Relaxed structures from a DFT study of an interstitial O2 molecule in amorphous InGaZnO4

They can include metastable forms and reference structures, such as a clean host or a free molecule. Learned potentials proposed many of the starting structures, and made any amorphous part.

A periodic cell (Ga24In24O98Zn24, net moment 2 μB), relaxed in r2SCAN:
170
Lattice="12.9318 0 0 0 12.9318 0 0 0 12.9318" pbc="T T T"
O 10.556 7.888 0.008
O 11.042 1.745 0.065
In 7.757 3.556 0.128
O 4.442 8.709 0.232
Zn 2.716 9.676 0.185
O 0.139 6.194 0.321
Zn 11.106 6.115 0.363
In 6.369 7.181 0.367
O 1.83 11.59 0.438
O 7.893 1.439 0.471
O 2.348 1.425 0.607
O 7.782 5.611 0.681
O 4.967 0.977 0.843
Ga 1.523 3.063 0.823
Ga 3.27 5.462 0.812
O 1.045 9.085 0.89
Ga 0.191 10.74 1.022
In 5.587 10.222 1.112
O 12.775 0.237 1.289
O 4.956 5.842 1.319
In 11.036 3.353 1.496
Ga 0.601 7.47 1.557
Ga 8.635 11.577 1.554
Zn 2.756 12.781 1.713
Zn 10.469 8.624 1.774
O 6.791 8.673 1.881
O 6.8 11.837 1.865
O 0.105 3.026 2.04
O 8.94 3.387 1.976
O 2.525 4.151 2.044
O 12.046 0.531 2.203
O 10.826 5.384 2.21
O 4.07 11.304 2.306
O 2.017 6.581 2.363
O 9.527 10.185 2.377
In 8.719 5.49 2.534
O 9.536 12.839 2.551
O 12.514 10.897 2.741
In 8.395 1.552 2.779
O 12.233 8.019 2.782
In 5.295 0.147 2.94
Zn 5.342 5.389 3.087
O 9.388 7.468 3.098
O 6.418 1.859 3.23
O 3.115 0.807 3.348
Ga 1.488 4.922 3.407
In 7.998 8.979 3.544
Zn 10.787 11.554 3.478
O 2.372 9.071 3.689
Zn 3.277 2.678 3.804
O 11.117 2.747 3.825
O 7.129 5.048 3.836
Ga 2.929 7.365 3.81
Zn 0.382 9.522 3.811
Ga 12.925 2.429 3.858
Ga 3.62 10.453 3.913
In 11.173 6.555 3.967
O 4.692 6.995 4.031
O 4.554 3.98 4.264
O 1.526 3.299 4.39
O 12.849 5.379 4.361
O 5.235 9.743 4.37
O 0.282 0.777 4.616
In 6.428 3.178 4.849
Ga 2.03 0.279 4.928
O 9.494 5.188 4.947
O 2.362 5.902 4.889
O 8.519 2.269 4.995
O 8.196 10.38 5.001
O 2.546 11.461 4.99
O 5.4 12.515 4.974
Ga 10.024 3.357 5.14
O 7.243 7.617 5.239
O 10.704 11.947 5.349
Ga 5.423 8.206 5.37
Ga 7.652 5.796 5.571
Zn 6.455 11.021 5.601
Zn 4.222 5.54 5.731
O 0.264 9.543 5.701
O 3.088 1.483 5.877
Ga 0.864 5.435 6
O 11.304 7.147 5.974
Zn 12.139 12.859 6.198
O 6.185 4.852 6.323
Ga 9.392 11.116 6.395
Zn 1.59 10.708 6.548
Zn 8.083 1.234 6.628
O 4.363 7.362 6.616
In 4.818 0.591 6.671
O 6.277 2.136 6.711
Ga 12.643 8.18 6.724
O 7.797 12.222 6.807
O 10.513 3.545 6.883
O 0.577 3.856 6.888
O 6.01 9.491 6.933
O 1.014 12.575 6.931
In 10.381 5.664 7.117
O 9.621 9.382 7.143
In 7.849 8.436 7.228
In 2.302 2.762 7.281
O 3.409 4.567 7.272
O 8.411 6.23 7.296
O 0.847 6.745 7.267
In 5.301 3.749 7.98
O 2.525 9.966 8.009
O 11.777 1.047 8.073
In 4.261 8.836 8.084
O 10.224 11.652 8.105
In 12.101 3.225 8.317
O 4.117 1.98 8.351
O 5.159 12.421 8.398
O 12.366 8.684 8.462
O 8.551 1.185 8.637
Zn 2.815 5.804 8.718
Zn 10.739 9.823 8.725
O 11.486 5.29 8.8
In 7.188 12.328 8.848
In 0.72 0.127 8.936
Ga 10.249 0.354 8.91
O 1.254 2.281 9.059
Zn 12.779 6.655 9.115
O 7.301 7.811 9.126
Zn 7.785 5.938 9.245
O 3.042 7.556 9.339
O 6.694 4.233 9.504
In 1.249 9.404 9.58
Ga 4.445 0.742 9.737
O 0.115 11.203 9.708
O 3.989 4.452 9.831
Zn 7.532 2.353 9.963
O 5.096 9.348 10.011
O 7.71 10.729 9.965
O 1.258 5.335 10.111
O 3.012 12.415 10.123
O 11.242 2.951 10.21
Ga 6.895 9.116 10.353
O 6.306 0.809 10.464
O 9.243 5.911 10.52
In 2.249 3.471 10.637
O 10.206 9.336 10.565
O 10.239 12.792 10.717
O 0.205 7.827 10.818
Zn 4.107 10.889 10.761
Ga 10.081 4.303 10.886
Ga 5.425 4.698 10.945
O 0.171 0.631 11.095
O 3.587 1.754 11.15
In 3.956 7.842 11.206
O 2.624 9.632 11.179
Zn 9.258 10.915 11.153
Zn 11.968 11.9 11.171
O 8.709 3.063 11.263
O 5.56 6.443 11.422
Zn 9.221 7.671 11.413
Ga 12.16 2.205 11.629
Ga 1.039 6.383 11.646
Zn 11.76 8.917 11.722
In 2.086 0.202 11.855
O 7.516 8.483 11.962
O 0.68 3.234 12.098
O 5.82 3.406 12.212
O 5.298 11.353 12.249
Zn 9.483 0.867 12.324
O 2.678 6.63 12.425
In 6.52 0.049 12.594
O 3.178 3.889 12.633
O 10.774 4.434 12.569
O 11.889 10.673 12.621
O 8.572 11.883 12.673
Ga 4.306 2.373 12.79

A periodic cell (Ga24In24O98Zn24, net moment 2 μB), relaxed in HSE06:
170
Lattice="12.9318 0 0 0 12.9318 0 0 0 12.9318" pbc="T T T"
O 11.028 1.76 0.06
In 7.717 3.533 0.16
O 4.465 8.703 0.221
Zn 2.733 9.668 0.163
O 0.149 6.24 0.3
Zn 11.134 6.115 0.388
In 6.367 7.166 0.367
O 1.861 11.606 0.41
O 7.858 1.428 0.493
O 2.333 1.444 0.559
O 7.752 5.578 0.711
O 4.91 0.937 0.834
Ga 1.507 3.072 0.812
Ga 3.276 5.455 0.803
O 1.091 9.1 0.934
Ga 0.237 10.75 1.017
In 5.597 10.195 1.143
O 12.806 0.263 1.3
O 4.947 5.851 1.327
In 11.024 3.351 1.505
Ga 0.617 7.483 1.561
Ga 8.617 11.581 1.565
Zn 2.912 12.818 1.61
Zn 10.462 8.618 1.763
O 6.791 8.65 1.896
O 6.794 11.819 1.896
O 0.089 3.021 2.03
O 8.938 3.371 1.986
O 2.507 4.154 2.045
O 12.024 0.525 2.152
O 10.821 5.377 2.228
O 4.092 11.291 2.326
O 2.004 6.577 2.385
O 9.508 10.177 2.363
In 8.724 5.48 2.537
O 9.518 12.84 2.552
O 12.513 10.9 2.717
In 8.404 1.552 2.805
O 12.231 8.016 2.77
In 5.332 0.115 2.984
Zn 5.356 5.41 3.094
O 9.386 7.459 3.091
O 6.431 1.834 3.245
O 3.181 0.842 3.305
Ga 1.478 4.931 3.421
Zn 10.764 11.517 3.446
In 8.005 8.961 3.547
Zn 3.274 2.736 3.695
O 2.37 9.062 3.72
Ga 12.926 2.425 3.846
O 11.123 2.742 3.84
O 7.14 5.042 3.836
Ga 2.923 7.358 3.826
Zn 0.381 9.533 3.802
Ga 3.607 10.447 3.924
In 11.178 6.564 3.96
O 4.682 6.995 4.043
O 4.57 3.982 4.248
O 1.525 3.291 4.369
O 12.847 5.39 4.374
O 5.211 9.736 4.399
O 0.324 0.76 4.556
Ga 2.086 0.31 4.819
In 6.424 3.179 4.839
O 9.495 5.195 4.939
O 2.359 5.892 4.898
O 8.522 2.276 5.001
O 8.186 10.361 4.992
O 2.545 11.488 4.979
O 5.403 12.505 5.002
Ga 10.025 3.368 5.142
O 7.239 7.607 5.243
O 10.679 11.916 5.314
Ga 5.423 8.197 5.379
Ga 7.655 5.788 5.569
Zn 6.45 10.996 5.616
Zn 4.224 5.531 5.737
O 0.25 9.584 5.691
O 3.056 1.444 5.909
O 11.288 7.192 5.948
Ga 0.861 5.447 6.011
Zn 12.175 12.757 6.075
O 6.201 4.831 6.32
Ga 9.382 11.107 6.391
Zn 8.055 1.221 6.623
O 4.376 7.351 6.623
Zn 1.597 10.736 6.554
In 4.8 0.595 6.673
O 6.26 2.129 6.684
Ga 12.631 8.22 6.709
O 7.808 12.207 6.814
O 10.52 3.588 6.872
O 0.599 3.873 6.904
O 6.01 9.465 6.949
O 0.926 12.547 6.971
In 10.388 5.7 7.086
O 0.832 6.792 7.229
In 7.839 8.416 7.231
O 9.584 9.39 7.157
In 2.304 2.754 7.287
O 3.435 4.539 7.278
O 8.417 6.225 7.288
In 5.311 3.726 7.969
O 2.523 9.93 7.995
O 11.71 1.127 8.136
In 4.258 8.815 8.09
O 10.254 11.662 8.082
In 12.08 3.281 8.318
O 4.126 1.974 8.352
O 12.381 8.741 8.445
O 5.173 12.439 8.381
O 8.511 1.161 8.651
O 11.523 5.35 8.729
Zn 2.866 5.77 8.747
Zn 10.719 9.822 8.723
In 7.173 12.312 8.844
In 0.571 0.192 8.912
Ga 10.214 0.348 8.912
O 1.247 2.288 9.053
Zn 12.819 6.693 9.086
O 7.337 7.803 9.133
Zn 7.795 5.921 9.24
O 3.106 7.519 9.34
O 6.678 4.213 9.502
In 1.252 9.465 9.583
Ga 4.449 0.737 9.745
O 3.982 4.422 9.845
O 0.165 11.261 9.763
Zn 7.514 2.333 9.99
O 5.115 9.321 10.008
O 7.696 10.728 9.965
O 1.273 5.349 10.115
O 11.243 3.036 10.228
O 3.12 12.38 10.207
Ga 6.907 9.1 10.354
O 6.287 0.791 10.491
O 9.249 5.898 10.518
In 2.227 3.475 10.64
O 10.201 9.349 10.571
O 10.222 12.784 10.719
O 0.227 7.858 10.794
Zn 4.163 10.851 10.813
Ga 10.038 4.297 10.945
Ga 5.416 4.672 10.949
O 0.15 0.673 11.098
O 3.55 1.775 11.125
In 3.977 7.823 11.204
O 2.646 9.597 11.164
Zn 9.238 10.928 11.153
Zn 11.961 11.926 11.198
O 8.675 3.058 11.301
O 5.557 6.41 11.437
Zn 9.228 7.668 11.408
Ga 12.141 2.245 11.631
Ga 1.057 6.418 11.629
Zn 11.758 8.923 11.716
In 2.059 0.201 11.812
O 7.513 8.452 11.959
O 0.663 3.266 12.098
O 5.793 3.386 12.229
O 5.362 11.307 12.293
Zn 9.47 0.855 12.356
O 2.685 6.635 12.431
In 6.502 0.042 12.614
O 3.163 3.891 12.64
O 10.749 4.439 12.611
O 11.934 10.671 12.623
O 8.569 11.892 12.69
Ga 4.263 2.351 12.77
O 10.562 7.879 12.93

A periodic cell (Ga24In24O98Zn24, charge -1, net moment 1 μB), relaxed in r2SCAN:
170
Lattice="12.9318 0 0 0 12.9318 0 0 0 12.9318" pbc="T T T"
O 10.509 7.834 0.001
O 11.062 1.641 0.083
O 4.594 8.6 0.15
Zn 2.737 9.047 0.219
In 7.557 3.443 0.263
O 0.091 6.33 0.337
Zn 11.084 6.062 0.386
In 6.36 7.133 0.366
O 2.481 1.639 0.549
O 1.659 11.909 0.453
O 7.824 1.332 0.589
Ga 3.281 5.491 0.647
O 4.84 0.633 0.718
O 7.733 5.533 0.709
Ga 1.307 2.998 0.839
Ga 0.249 10.868 1.036
O 1.099 9.19 1.062
In 5.63 10.129 1.166
O 4.833 6.006 1.384
In 10.94 3.245 1.527
Zn 2.958 12.816 1.548
Ga 0.533 7.55 1.632
Ga 8.7 11.577 1.563
O 4.628 3.062 1.71
O 2.161 4.385 1.676
Zn 10.419 8.607 1.752
O 5.85 3.532 1.89
O 6.818 8.585 1.932
O 12.878 2.619 1.967
O 8.884 3.326 2.047
O 6.873 11.719 1.957
O 10.808 5.323 2.222
O 4.097 11.205 2.315
O 9.559 10.18 2.406
O 1.95 6.72 2.459
O 9.663 12.864 2.493
In 8.698 5.461 2.551
O 12.16 8.101 2.821
O 12.601 11.063 2.761
In 8.428 1.476 2.892
In 5.341 12.928 2.948
Zn 5.351 5.385 3.084
O 9.371 7.439 3.099
O 3.181 0.777 3.262
Ga 1.482 5.012 3.327
O 6.482 1.595 3.48
Zn 10.871 11.623 3.466
In 8.013 8.981 3.575
Zn 3.373 2.653 3.733
Ga 12.915 2.383 3.827
O 2.401 9.101 3.827
Zn 0.431 9.639 3.819
O 11.113 2.742 3.885
O 7.137 5.062 3.897
Ga 2.936 7.392 3.884
In 11.155 6.557 3.973
Ga 3.662 10.479 3.993
O 1.567 3.295 4.097
O 4.692 6.96 4.096
O 4.547 3.993 4.331
O 12.838 5.373 4.318
O 5.26 9.689 4.399
O 0.292 0.753 4.59
Ga 2.065 0.293 4.754
In 6.423 3.181 4.859
O 2.355 5.869 4.874
O 9.512 5.21 4.984
O 8.2 10.399 5.011
O 2.479 11.476 4.983
O 5.231 12.34 4.997
O 8.529 2.294 5.062
Ga 10.032 3.38 5.194
O 7.266 7.618 5.297
O 10.685 11.972 5.344
Ga 5.443 8.168 5.411
Ga 7.653 5.792 5.622
Zn 6.46 10.993 5.645
Zn 4.225 5.516 5.721
O 0.239 9.587 5.711
O 3.05 1.485 5.795
Ga 0.855 5.399 5.963
O 11.341 7.149 5.979
Zn 12.134 12.854 6.175
O 6.186 4.841 6.368
Ga 9.388 11.121 6.402
In 4.761 0.569 6.636
Zn 1.545 10.771 6.578
Zn 8.047 1.268 6.693
O 6.218 2.108 6.7
O 0.518 3.766 6.736
O 4.352 7.358 6.661
Ga 12.692 8.178 6.71
O 7.789 12.233 6.811
O 10.457 3.579 6.947
O 6.027 9.479 6.981
O 0.936 12.595 7.011
In 10.371 5.706 7.147
In 2.254 2.71 7.248
O 3.332 4.526 7.191
O 0.903 6.72 7.232
O 9.614 9.382 7.161
In 7.855 8.412 7.312
O 8.395 6.22 7.353
In 5.25 3.724 7.985
O 2.492 10.008 8.027
O 11.68 1.098 8.082
In 4.235 8.901 8.067
O 10.241 11.658 8.102
O 4.043 1.921 8.322
In 12.076 3.267 8.315
O 12.413 8.695 8.448
O 5.117 12.394 8.353
Zn 2.793 5.86 8.555
O 8.477 1.181 8.693
O 11.577 5.341 8.743
Zn 10.762 9.823 8.725
In 7.133 12.312 8.845
Ga 10.174 0.362 8.922
In 0.528 0.173 8.955
O 1.169 2.344 9.036
Zn 12.818 6.716 9.118
O 7.343 7.78 9.216
Zn 7.678 5.86 9.316
O 3.016 7.57 9.287
O 6.639 4.159 9.525
In 1.263 9.468 9.644
Ga 4.4 0.682 9.729
O 3.951 4.48 9.663
O 0.084 11.224 9.795
O 7.73 10.703 9.923
O 5.099 9.324 9.997
Zn 7.379 2.358 10.114
O 11.171 2.98 10.21
O 1.246 5.419 10.156
O 3.109 12.325 10.278
Ga 6.894 9.131 10.401
O 6.251 0.697 10.469
O 9.209 5.822 10.542
In 2.229 3.534 10.577
O 10.195 9.319 10.559
O 10.211 12.787 10.723
O 0.179 7.913 10.84
Ga 9.966 4.215 10.999
Ga 5.175 4.551 11.048
Zn 4.122 10.81 10.974
O 0.115 0.69 11.074
O 3.511 1.798 11.081
In 4.045 7.751 11.079
Zn 9.262 10.924 11.125
O 2.643 9.547 11.266
Zn 11.935 11.94 11.268
O 8.674 2.923 11.429
O 5.54 6.302 11.431
Zn 9.202 7.623 11.377
Ga 12.096 2.261 11.637
Ga 0.998 6.472 11.665
In 2.043 0.315 11.817
Zn 11.708 8.939 11.766
O 5.854 3.099 11.999
O 7.515 8.423 11.976
O 0.679 3.255 12.06
O 5.555 11.106 12.229
Zn 9.427 0.905 12.338
O 3.512 4.145 12.294
O 2.62 6.846 12.466
O 10.857 4.349 12.594
In 6.539 12.871 12.576
O 11.891 10.671 12.687
O 8.602 11.855 12.679
Ga 4.265 2.308 12.817

A periodic cell (Ga24In24O98Zn24, charge -1, net moment 1 μB), relaxed in HSE06:
170
Lattice="12.9318 0 0 0 12.9318 0 0 0 12.9318" pbc="T T T"
O 10.51 7.832 0
O 11.06 1.655 0.072
O 4.6 8.608 0.148
In 7.559 3.446 0.25
Zn 2.731 9.037 0.197
O 0.099 6.372 0.317
Zn 11.107 6.066 0.4
In 6.349 7.133 0.371
O 2.477 1.648 0.544
O 1.666 11.93 0.459
O 7.812 1.339 0.58
Ga 3.284 5.49 0.644
O 4.835 0.644 0.718
O 7.715 5.528 0.719
Ga 1.31 3.006 0.838
Ga 0.266 10.875 1.034
O 1.118 9.201 1.086
In 5.623 10.133 1.173
O 4.825 6.014 1.392
In 10.939 3.249 1.52
Zn 2.985 12.835 1.543
Ga 0.536 7.563 1.634
Ga 8.674 11.58 1.569
O 4.648 3.083 1.698
O 2.141 4.407 1.67
Zn 10.408 8.604 1.753
O 5.851 3.526 1.867
O 6.81 8.596 1.933
O 12.871 2.62 1.951
O 8.89 3.322 2.031
O 6.856 11.723 1.969
O 10.797 5.322 2.23
O 4.104 11.206 2.334
O 9.536 10.179 2.393
In 8.694 5.454 2.542
O 1.924 6.723 2.485
O 9.63 12.871 2.493
O 12.587 11.06 2.747
O 12.147 8.093 2.812
In 8.408 1.488 2.869
In 5.345 12.914 2.985
Zn 5.35 5.394 3.093
O 9.359 7.431 3.096
O 3.198 0.778 3.278
Ga 1.465 5.014 3.332
Zn 10.85 11.623 3.444
O 6.482 1.588 3.486
In 8.011 8.971 3.569
Ga 12.911 2.359 3.803
Zn 3.359 2.656 3.764
O 2.387 9.091 3.845
Zn 0.415 9.642 3.818
O 11.118 2.739 3.876
O 7.144 5.054 3.889
Ga 2.919 7.382 3.902
In 11.147 6.558 3.967
Ga 3.644 10.464 3.994
O 1.547 3.291 4.076
O 4.675 6.96 4.103
O 4.561 3.983 4.33
O 12.832 5.387 4.33
O 5.234 9.688 4.423
O 0.306 0.741 4.575
Ga 2.075 0.289 4.758
In 6.43 3.179 4.854
O 2.352 5.851 4.88
O 9.51 5.204 4.974
O 8.185 10.378 5.005
O 2.493 11.478 4.997
O 5.249 12.354 5.024
O 8.531 2.294 5.054
Ga 10.033 3.377 5.178
O 7.255 7.607 5.294
O 10.669 11.951 5.329
Ga 5.437 8.162 5.414
Ga 7.658 5.785 5.612
Zn 4.229 5.511 5.724
O 0.223 9.602 5.708
Zn 6.45 10.974 5.657
O 3.034 1.476 5.824
Ga 0.849 5.409 5.968
O 11.31 7.171 5.961
Zn 12.137 12.807 6.142
O 6.206 4.823 6.361
Ga 9.377 11.111 6.396
In 4.761 0.578 6.645
Zn 1.55 10.763 6.587
Zn 8.036 1.249 6.679
O 6.216 2.105 6.686
O 4.355 7.352 6.66
Ga 12.66 8.197 6.7
O 0.552 3.787 6.769
O 7.794 12.216 6.821
O 10.489 3.593 6.917
O 6.021 9.454 6.99
O 0.905 12.576 7.022
In 10.379 5.707 7.121
O 3.371 4.512 7.204
O 0.871 6.751 7.203
O 9.579 9.386 7.169
In 2.272 2.721 7.27
O 8.41 6.215 7.337
In 7.844 8.394 7.299
In 5.27 3.711 7.978
O 2.495 9.972 8.028
O 11.662 1.123 8.115
In 4.236 8.874 8.074
O 10.263 11.659 8.083
O 4.061 1.923 8.326
In 12.074 3.283 8.311
O 12.407 8.72 8.438
O 5.129 12.414 8.352
Zn 2.844 5.822 8.601
O 8.471 1.159 8.694
O 11.586 5.355 8.707
Zn 10.738 9.813 8.721
In 7.128 12.31 8.847
In 0.493 0.202 8.943
Ga 10.167 0.346 8.921
O 1.178 2.341 9.034
Zn 12.838 6.722 9.09
O 7.351 7.774 9.2
Zn 7.702 5.852 9.305
O 3.068 7.539 9.294
O 6.636 4.155 9.513
In 1.26 9.494 9.642
Ga 4.411 0.69 9.74
O 3.952 4.442 9.675
O 0.131 11.259 9.804
O 7.713 10.709 9.929
O 5.109 9.312 9.995
Zn 7.386 2.357 10.113
O 11.193 3.019 10.218
O 1.262 5.42 10.16
O 3.156 12.329 10.32
Ga 6.902 9.117 10.386
O 6.253 0.698 10.479
O 9.221 5.818 10.54
In 2.223 3.528 10.592
O 10.187 9.328 10.565
O 10.218 12.773 10.721
O 0.193 7.926 10.816
Ga 9.971 4.219 11.014
Zn 4.145 10.795 10.984
O 0.13 0.705 11.077
O 3.501 1.805 11.082
Ga 5.171 4.547 11.05
In 4.06 7.754 11.086
Zn 9.244 10.933 11.127
O 2.65 9.536 11.249
Zn 11.953 11.949 11.265
O 8.672 2.939 11.427
O 5.524 6.292 11.447
Zn 9.201 7.62 11.384
Ga 12.103 2.268 11.634
Ga 1.014 6.495 11.649
In 2.049 0.315 11.815
Zn 11.704 8.937 11.759
O 5.851 3.107 12.004
O 7.501 8.4 11.964
O 0.679 3.262 12.064
O 3.507 4.143 12.3
O 5.559 11.114 12.258
Zn 9.433 0.885 12.357
O 2.627 6.85 12.467
O 10.85 4.358 12.609
In 6.523 12.881 12.585
O 11.927 10.669 12.674
O 8.593 11.866 12.689
Ga 4.26 2.31 12.813

A periodic cell (Ga24In24O98Zn24, charge -2), relaxed in r2SCAN:
170
Lattice="12.9318 0 0 0 12.9318 0 0 0 12.9318" pbc="T T T"
O 11.091 1.653 0.137
In 7.782 3.465 0.146
In 6.616 7.221 0.229
Zn 2.426 9.738 0.201
O 0.194 6.215 0.328
Zn 11.165 6.064 0.382
O 1.595 11.657 0.44
O 7.974 1.36 0.456
O 7.853 5.561 0.628
O 0.608 9.134 0.621
O 2.482 1.415 0.659
Ga 3.342 5.469 0.749
O 5.196 1.101 0.845
Ga 1.549 3.013 0.951
Ga 12.888 10.883 1.025
In 5.407 10.167 1.092
O 4.982 5.981 1.286
O 3.705 8.975 1.374
In 11.082 3.297 1.534
Ga 0.479 7.564 1.552
Ga 8.598 11.563 1.558
Zn 10.401 8.628 1.704
O 6.787 8.679 1.846
O 6.756 11.77 1.81
Zn 2.533 12.72 1.795
O 2.249 4.469 1.939
O 0.076 2.597 1.993
O 8.972 3.383 1.974
O 10.889 5.379 2.237
O 9.525 10.189 2.366
O 4.014 11.62 2.424
In 8.76 5.482 2.498
O 1.917 6.94 2.5
O 9.575 12.838 2.493
In 5.388 0.276 2.828
O 12.157 8.166 2.804
O 12.541 11.125 2.781
In 8.524 1.571 2.866
O 9.364 7.474 3.049
Ga 3.286 8.125 2.952
Zn 5.356 5.626 3.097
O 6.546 1.953 3.205
O 3.518 1.397 3.292
O 2.203 0.715 3.454
Ga 1.52 5.244 3.484
In 7.969 8.995 3.513
Zn 10.779 11.618 3.487
Ga 12.924 2.358 3.846
O 11.102 2.801 3.802
O 7.144 5.174 3.792
O 2.368 9.501 3.793
Zn 0.387 9.628 3.798
O 4.58 7.234 3.904
In 11.14 6.656 3.993
Ga 3.669 10.833 4.08
Zn 3.195 2.988 4.299
O 1.376 3.456 4.297
O 4.62 4.204 4.333
O 5.217 9.854 4.305
O 12.82 5.569 4.434
In 6.479 3.273 4.795
O 0.017 0.872 4.915
O 8.204 10.433 4.931
O 5.446 12.573 4.88
O 8.577 2.29 5.046
O 9.506 5.242 4.961
O 2.359 5.827 5.027
Ga 10.066 3.416 5.167
O 7.231 7.686 5.227
Ga 1.723 0.314 5.349
Ga 5.396 8.292 5.283
O 10.613 11.966 5.338
Zn 6.474 11.071 5.541
O 2.829 11.729 5.452
Ga 7.714 5.884 5.564
Zn 4.13 5.686 5.71
O 0.186 9.658 5.693
O 2.947 1.612 5.956
Ga 0.881 5.471 6.048
O 11.176 7.321 5.996
O 6.438 4.778 6.343
Ga 9.338 11.118 6.379
Zn 11.901 12.866 6.43
In 4.698 0.535 6.579
Zn 8.003 1.215 6.622
O 6.192 2.078 6.576
O 4.585 7.335 6.632
Zn 1.576 10.67 6.579
Ga 12.603 8.259 6.709
O 7.776 12.197 6.846
O 10.575 3.65 6.894
O 5.977 9.584 6.861
O 0.665 3.922 7.009
O 0.899 12.532 7.03
In 10.398 5.768 7.164
O 3.582 4.605 7.332
O 8.431 6.358 7.333
O 0.774 6.833 7.265
In 7.723 8.471 7.337
O 9.464 9.49 7.295
In 2.384 2.879 7.495
In 5.436 3.694 7.883
In 4.272 8.846 8.031
O 2.49 9.908 8.029
O 10.395 11.772 8
O 11.777 1.14 8.147
O 5.126 12.444 8.348
O 4.168 1.989 8.361
In 12.128 3.288 8.357
O 12.373 8.793 8.443
O 8.501 1.177 8.611
Zn 10.78 9.949 8.736
O 11.553 5.354 8.8
Ga 10.218 0.42 8.927
Zn 2.989 5.749 8.851
In 7.135 12.23 8.883
In 0.74 0.153 9.041
Zn 12.868 6.694 9.104
O 1.277 2.294 9.172
O 7.103 7.803 9.211
Zn 7.724 5.973 9.274
O 3.144 7.53 9.339
O 6.726 4.178 9.465
In 1.238 9.433 9.612
Ga 4.436 0.726 9.722
O 5.06 9.542 9.818
O 0.119 11.22 9.799
O 3.98 4.375 9.92
Zn 7.535 2.293 9.987
O 7.638 10.682 10.084
O 2.926 12.445 10.074
O 1.314 5.341 10.17
O 11.332 3.002 10.273
O 9.301 5.847 10.42
O 6.301 0.741 10.458
Ga 6.74 9.075 10.574
O 10.411 9.34 10.554
O 10.259 0.009 10.701
Zn 4.07 10.908 10.748
In 2.25 3.467 10.763
O 0.259 7.845 10.796
Ga 10.094 4.261 10.918
Ga 5.487 4.63 10.918
O 0.198 0.629 11.157
O 3.619 1.722 11.174
O 8.713 3.055 11.249
Zn 9.542 7.585 11.201
In 4.057 7.857 11.178
O 2.645 9.596 11.246
Zn 11.857 11.939 11.158
O 5.683 6.364 11.344
Zn 9.073 10.422 11.43
Ga 12.183 2.18 11.705
Ga 1.105 6.437 11.667
In 2.13 0.216 11.896
O 8.026 8.531 11.867
Zn 11.909 9.001 11.85
O 0.712 3.205 12.21
O 5.883 3.356 12.179
O 5.545 8.844 12.261
Zn 9.53 0.769 12.352
O 2.763 6.702 12.419
O 4.947 11.552 12.37
O 10.772 4.386 12.612
In 6.534 12.909 12.581
O 3.262 3.861 12.704
O 11.61 10.834 12.685
O 8.542 11.787 12.662
Ga 4.359 2.348 12.804
O 10.687 7.848 12.924
